Relaxed structures from a DFT study of a recoiling Mg atom in MgO (Fm-3m); bonded to 6 O, 184-atom cell at 0 K, 32° from pointing at a bonded neighbour, on a line that passes 1.1 Å from the O atom 1.8 Å ahead

They can include metastable forms, forms that only their symmetry keeps from distorting, and reference structures, such as a clean host or a free molecule. Many lattices were held, and may come from another functional. Learned potentials proposed many of the starting structures, and made any amorphous part.

A supercell after a recoil (92 Mg and 92 O atoms), relaxed in r2SCAN:
184
Lattice="-10.4877 4.1951 6.2926 2.0975 2.0975 12.5853 0 12.5853 4.1951" pbc="T T T"
Mg 0.072 1.955 1.941
O -2.036 2.027 1.975
O 0.065 4.156 1.982
Mg -2.035 2.009 4.039
Mg -4.146 4.118 4.031
O -2.053 4.127 4.032
Mg 0.058 4.124 4.014
Mg -2.046 6.226 4.038
O 0.059 6.234 4.037
Mg 0.067 8.317 4.041
O 0.052 10.291 4.042
O -4.132 2.026 4.056
O 0.068 2.04 4.068
O -4.132 6.219 4.05
O -2.051 8.3 4.059
O -2.044 2.037 6.145
Mg 0.054 2.017 6.104
O -8.188 4.133 6.141
O -4.143 4.126 6.139
Mg -2.117 4.117 6.06
O 0.036 4.154 6.06
Mg -4.143 6.232 6.145
Mg 0.069 6.305 6.066
Mg 0.067 10.489 6.088
Mg -1.971 12.503 6.142
Mg -6.21 4.117 6.151
Mg -8.308 6.165 6.229
O -6.208 6.237 6.157
O -2.032 6.214 6.156
Mg -6.226 8.316 6.157
O -4.129 8.32 6.157
Mg -2.033 8.333 6.151
O 0.06 8.326 6.154
Mg -4.127 10.419 6.16
O -2.038 10.405 6.176
O -4.158 12.506 6.188
O 0.066 12.512 6.304
Mg -0.241 4.421 7.916
O 0.004 2.034 8.163
Mg -8.392 4.115 8.186
Mg -4.159 4.125 8.245
O -2.1 4.146 8.228
O -4.14 6.232 8.249
O 0.039 6.281 8.23
Mg -8.327 8.316 8.249
Mg -4.146 8.338 8.249
Mg 0.06 8.354 8.235
O -8.323 10.417 8.249
O -6.213 4.122 8.259
O -8.307 6.222 8.27
Mg -6.226 6.214 8.251
Mg -2.107 6.298 8.252
O -6.227 8.323 8.253
O -2.047 8.333 8.255
Mg -6.23 10.419 8.252
O -4.136 10.415 8.258
Mg -2.028 10.427 8.25
O 0.065 10.404 8.274
Mg -8.329 12.515 8.265
O -6.236 12.513 8.255
Mg -4.132 12.511 8.252
O -2.048 12.512 8.277
Mg 0.066 12.501 8.268
Mg -6.226 14.611 8.262
Mg 1.066 3.126 9.181
Mg -6.234 4.112 10.327
O -4.128 4.118 10.347
Mg -8.322 6.203 10.323
O -6.213 6.221 10.34
Mg -4.125 6.22 10.34
O -2.023 6.211 10.332
O -8.318 8.319 10.341
Mg -6.221 8.322 10.334
O -4.126 8.316 10.347
O 0.065 8.313 10.349
Mg -8.316 10.423 10.331
O -6.225 10.414 10.348
Mg -4.132 10.42 10.345
Mg 0.063 10.405 10.346
O -8.318 12.502 10.342
Mg -6.242 12.523 10.346
Mg -2.042 12.51 10.345
O -6.218 14.598 10.344
Mg -4.146 14.599 10.339
Mg -8.39 14.679 10.346
Mg -2.055 4.116 10.368
O 0.068 4.11 10.374
Mg 0.068 6.241 10.367
Mg -2.033 8.328 10.35
O -2.034 10.415 10.355
O -4.133 12.51 10.354
O 0.071 12.512 10.355
Mg -4.124 4.119 12.443
O -2.039 4.125 12.442
O -8.303 6.204 12.411
Mg -6.163 6.219 12.384
O -4.11 6.22 12.428
Mg -2.019 6.21 12.445
O 0.059 6.228 12.441
Mg -8.314 8.327 12.39
O -6.223 8.313 12.437
Mg -4.121 8.32 12.438
O -2.034 8.317 12.439
Mg 0.057 8.322 12.448
O -8.335 10.421 12.43
Mg -6.228 10.421 12.435
O -4.132 10.414 12.444
Mg -2.037 10.412 12.441
O 0.059 10.413 12.442
Mg -8.331 12.536 12.423
O -6.232 12.511 12.446
Mg -4.143 12.511 12.438
O -2.034 12.514 12.447
Mg 0.06 12.488 12.438
O -8.325 14.611 12.439
Mg -6.243 14.619 12.428
O -4.134 14.61 12.442
Mg -2.068 14.601 12.435
Mg 0.124 4.06 12.51
Mg -8.038 5.938 14.331
O -8.328 8.374 14.449
Mg -2.024 4.108 14.546
O -6.147 6.204 14.502
Mg -4.106 6.213 14.539
O -2.031 6.219 14.532
Mg 0.067 6.214 14.536
Mg -6.202 8.319 14.532
O -4.127 8.32 14.535
Mg -2.033 8.316 14.537
O 0.059 8.32 14.535
Mg -8.318 10.446 14.528
O -6.23 10.41 14.541
Mg -4.132 10.408 14.537
O -2.038 10.409 14.536
Mg 0.067 10.408 14.55
O -8.325 12.51 14.536
Mg -6.232 12.516 14.532
O -4.139 12.506 14.538
Mg -2.072 12.474 14.549
O 0.053 12.484 14.547
Mg -8.334 14.609 14.517
O -6.228 14.603 14.539
Mg -4.146 14.604 14.539
O -2.055 14.598 14.54
O -8.306 16.698 14.551
Mg -0.094 14.397 14.867
O -8.318 6.222 16.415
O -4.115 6.221 16.617
O -6.193 8.325 16.644
Mg -4.118 8.312 16.648
O -8.315 10.426 16.636
Mg -6.188 10.448 16.646
O -4.125 10.414 16.634
Mg -2.031 10.418 16.643
Mg -8.323 12.518 16.635
O -6.224 12.512 16.636
Mg -4.128 12.507 16.644
O -2.049 12.497 16.639
O -8.321 14.589 16.632
Mg -6.224 14.597 16.633
O -4.143 14.604 16.643
Mg -8.319 16.641 16.583
O -6.219 16.703 16.641
Mg -6.23 6.213 16.704
Mg 0.117 12.506 16.714
Mg -2.094 14.604 16.712
O -0.103 14.591 16.735
Mg -8.101 8.463 16.968
O -6.211 10.429 18.737
O -8.324 12.52 18.735
Mg -6.215 12.513 18.744
O -4.127 12.509 18.739
Mg -8.321 14.59 18.741
O -6.215 14.593 18.737
O -8.308 16.633 18.702
Mg -6.158 16.638 18.743
O -4.116 16.694 18.734
O -8.304 8.481 18.832
Mg -8.322 10.474 18.804
Mg -4.126 14.595 18.759
Mg -8.326 12.526 20.839
O -8.328 14.6 20.815
O -6.232 16.714 20.818
Mg -8.319 16.723 20.899
